Relaxed point defects in Hf2CuN (P63/mmc)

Each is one defect in a periodic cell, named by the atoms that it adds and removes. Nearby atoms may have rearranged, and its site needn't be the most stable one. Unless it was free, the lattice is the bulk crystal's, which may come from another functional.

One N vacancy (Cu18Hf36N17), relaxed in r2SCAN:
71
Lattice="-9.6041 0 0 4.802 -8.3174 0 0 0 13.4147" pbc="T T T"
N -1.613 -8.278 0.023
N -3.175 -5.572 0.023
N 3.169 -5.491 0
N -4.806 -2.773 0.013
N 1.63 -2.824 0
Hf -0.001 -7.385 1.201
Hf 3.2 -7.414 1.18
Hf -4.816 -4.618 1.216
Hf -1.596 -4.623 1.201
Hf -6.408 -1.859 1.216
Hf -0.021 -1.836 1.18
Hf 1.616 -4.61 1.431
Hf -3.153 -1.818 1.399
Hf -3.116 -7.342 1.581
Cu 1.629 -6.962 3.34
Cu -3.182 -4.151 3.349
Cu -6.14 -3.543 3.35
Cu -0.414 -3.423 3.34
Cu -5.188 -0.677 3.349
Cu -1.139 -0.656 3.338
Cu -5.205 -6.271 3.359
Cu -1.171 -6.219 3.356
Cu -8.035 -1.369 3.359
Hf -3.184 -1.836 5.234
Hf -3.197 -7.389 5.259
Hf 1.602 -4.618 5.275
Hf -0.018 -7.383 5.501
Hf 3.192 -7.414 5.514
Hf -4.825 -4.611 5.477
Hf -1.602 -4.638 5.501
Hf -6.407 -1.87 5.477
Hf -0.024 -1.843 5.514
N -1.617 -8.278 6.701
N 4.801 -8.316 6.707
N -3.177 -5.576 6.701
N -0.004 -5.546 6.727
N 3.177 -5.504 6.707
N -4.8 -2.77 6.688
N 1.622 -2.811 6.707
N -1.628 -2.739 6.713
N -3.187 -0.037 6.713
Hf -4.781 -6.472 7.901
Hf 1.602 -6.445 7.938
Hf -3.202 -3.677 7.914
Hf 0.02 -3.704 7.938
Hf -7.997 -0.901 7.901
Hf -4.787 -0.932 7.914
Hf -6.407 -3.697 8.14
Hf -1.621 -6.479 8.181
Hf -1.608 -0.926 8.155
Cu -3.666 -7.659 10.077
Cu 0.383 -7.638 10.065
Cu 3.23 -6.946 10.056
Cu -4.391 -4.892 10.075
Cu 1.335 -4.772 10.065
Cu -1.623 -4.164 10.065
Cu -3.634 -2.096 10.058
Cu 0.4 -2.044 10.056
Cu -6.434 -1.353 10.075
Hf -1.689 -0.973 11.834
Hf -1.652 -6.497 12.016
Hf -6.421 -3.705 11.983
Hf -4.784 -6.479 12.235
Hf 1.604 -6.456 12.198
Hf -3.209 -3.692 12.214
Hf 0.011 -3.697 12.198
Hf -8.005 -0.901 12.235
Hf -4.804 -0.93 12.214
N 0.002 -5.542 13.402
N -1.63 -2.743 13.392
N -3.192 -0.037 13.392
